Relaxed surfaces of AlNbMn2 (Fm-3m)

Miller indices refer to the conventional cell with roughly a = 6.0 Å. A slab's termination, or an adsorbate's site, needn't be the most stable one. Unless it was free, the lattice is the bulk crystal's, which may come from another functional.

A (100) slab (4 Al, 8 Mn and 4 Nb atoms, net moment 21.7 μB), relaxed in r2SCAN with the first 8 atoms held:
16
Lattice="4.398 0 0 0 4.398 0 0 0 25.6645" pbc="T T F"
Mn 2.199 0 10.5
Mn 0 2.199 10.5
Al 0 0 12.055
Nb 2.199 2.199 12.055
Mn 2.199 0 13.61
Mn 0 2.199 13.61
Nb 0 0 15.165
Al 2.199 2.199 15.165
Mn 2.199 0 7.332
Mn 0 2.199 7.332
Nb 0 0 8.932
Al 2.199 2.199 8.955
Mn 2.199 0 16.752
Mn 0 2.199 16.752
Al 0 0 18.187
Nb 2.199 2.199 18.233

A (110) slab (5 Al, 10 Mn and 5 Nb atoms, net moment 27 μB), relaxed in r2SCAN:
20
Lattice="4.398 0 0 0 6.2197 0 0 0 23.576" pbc="T T F"
Mn 2.199 1.566 7.429
Nb 0 3.11 7.387
Mn 2.199 4.654 7.429
Al 0 0 7.489
Nb 2.199 0 9.575
Mn 0 1.629 9.557
Al 2.199 3.11 9.635
Mn 0 4.591 9.557
Al 0 0 11.788
Mn 2.199 1.536 11.788
Nb 0 3.11 11.788
Mn 2.199 4.684 11.788
Al 2.199 3.11 13.941
Nb 2.199 0 14.001
Mn 0 1.629 14.019
Mn 0 4.591 14.019
Al 0 0 16.087
Mn 2.199 1.566 16.147
Mn 2.199 4.654 16.147
Nb 0 3.11 16.189

A (111) slab (3 Al, 6 Mn and 3 Nb atoms, net moment 15.7 μB), relaxed in r2SCAN with the first 4 atoms held:
12
Lattice="4.398 0 0 -2.199 3.8088 0 0 0 24.6551" pbc="T T F"
Nb 2.199 1.27 10.981
Mn 0 0 11.879
Al 0 2.539 12.776
Mn 2.199 1.27 13.674
Nb 0 2.539 7.56
Mn 2.199 1.27 8.438
Al 0 0 9.144
Mn 0 2.539 9.997
Nb 0 0 14.612
Mn 0 2.539 15.585
Al 2.199 1.27 16.302
Mn 0 0 17.207

A (331) slab (16 Al, 32 Mn and 16 Nb atoms, net moment 86 μB), relaxed in r2SCAN:
64
Lattice="4.398 0 0 0 19.1705 0 0 0 26.1952" pbc="T T F"
Nb 0 3.249 7.618
Mn 2.199 1.588 7.819
Mn 0 11.022 7.819
Al 0 0.079 8.226
Al 2.199 9.436 8.236
Mn 2.199 17.699 8.498
Mn 0 7.954 8.554
Nb 2.199 6.427 8.799
Nb 0 16.18 8.799
Mn 2.199 14.67 9.16
Mn 0 5.04 9.354
Al 2.199 3.583 9.544
Al 0 13.157 9.593
Mn 2.199 11.645 9.727
Mn 0 2.156 9.835
Nb 2.199 0.532 10.223
Nb 0 10.056 10.209
Mn 2.199 8.43 10.624
Mn 0 18.072 10.582
Al 2.199 16.645 10.977
Al 0 7.048 11.053
Mn 2.199 5.577 11.276
Mn 0 15.19 11.266
Nb 2.199 13.622 11.629
Nb 0 4.047 11.715
Mn 2.199 2.519 12.024
Mn 0 12.088 12.088
Al 0 1.006 12.347
Al 2.199 10.578 12.347
Mn 0 9.108 12.746
Mn 2.199 18.674 12.667
Nb 2.199 7.557 13.118
Nb 0 17.163 13.077
Mn 2.199 15.612 13.449
Mn 0 6.046 13.529
Al 2.199 4.543 13.848
Al 0 14.142 13.848
Mn 2.199 12.631 14.107
Mn 0 3.03 14.171
Nb 2.199 1.502 14.48
Nb 0 11.098 14.566
Mn 2.199 9.53 14.929
Mn 0 19.143 14.919
Al 2.199 17.672 15.142
Al 0 8.074 15.218
Mn 2.199 6.647 15.614
Mn 0 16.29 15.572
Nb 0 5.017 15.972
Nb 2.199 14.664 15.986
Mn 2.199 3.394 16.36
Mn 0 13.074 16.468
Al 2.199 11.563 16.602
Al 0 1.966 16.651
Mn 2.199 0.509 16.841
Mn 0 10.05 17.035
Nb 2.199 8.54 17.396
Nb 0 18.293 17.396
Mn 2.199 16.766 17.641
Mn 0 7.021 17.697
Al 2.199 5.47 17.97
Al 0 15.284 17.959
Mn 0 3.961 18.377
Mn 2.199 13.698 18.377
Nb 2.199 2.3 18.577

A (210) slab (16 Al, 32 Mn and 16 Nb atoms, net moment 86.6 μB), relaxed in r2SCAN:
64
Lattice="6.2197 0 0 0 13.9077 0 0 0 25.9062" pbc="T T F"
Mn 1.569 2.227 7.441
Mn 4.651 2.227 7.441
Al 0 0.084 8.15
Nb 3.11 0.057 8.069
Nb 0 7.143 8.228
Al 3.11 6.959 8.257
Mn 1.584 11.807 8.744
Mn 4.636 11.807 8.744
Mn 1.477 4.922 8.793
Mn 4.742 4.922 8.793
Nb 3.11 9.602 9.356
Nb 0 2.766 9.523
Al 0 9.731 9.544
Al 3.11 2.854 9.556
Mn 1.641 0.674 10.135
Mn 4.579 0.674 10.135
Mn 1.502 7.645 10.219
Mn 4.718 7.645 10.219
Nb 0 12.515 10.797
Al 0 5.575 10.943
Nb 3.11 5.573 10.921
Al 3.11 12.5 10.86
Mn 1.628 10.399 11.485
Mn 4.592 10.399 11.485
Mn 1.541 3.507 11.603
Mn 4.679 3.507 11.603
Al 0 1.376 12.218
Nb 3.11 1.402 12.23
Al 3.11 8.331 12.327
Nb 0 8.357 12.3
Mn 1.548 13.205 12.909
Mn 4.672 13.205 12.909
Mn 1.562 6.266 12.997
Mn 4.658 6.266 12.997
Al 0 11.14 13.579
Nb 3.11 11.113 13.606
Nb 0 4.162 13.676
Al 3.11 4.187 13.688
Mn 1.569 2.056 14.303
Mn 4.651 2.056 14.303
Mn 1.482 9.072 14.421
Mn 4.738 9.072 14.421
Al 0 6.971 15.046
Nb 0 13.897 14.985
Al 3.11 13.896 14.963
Nb 3.11 6.956 15.109
Mn 1.608 11.826 15.687
Mn 4.612 11.826 15.687
Mn 1.469 4.889 15.771
Mn 4.751 4.889 15.771
Al 0 2.709 16.35
Nb 3.11 2.797 16.383
Al 3.11 9.74 16.362
Nb 0 9.869 16.55
Mn 1.633 0.641 17.113
Mn 4.587 0.641 17.113
Mn 1.526 7.663 17.163
Mn 4.694 7.663 17.163
Al 0 12.512 17.649
Nb 3.11 12.328 17.678
Nb 0 5.507 17.838
Al 3.11 5.479 17.757
Mn 1.541 3.337 18.465
Mn 4.678 3.337 18.465
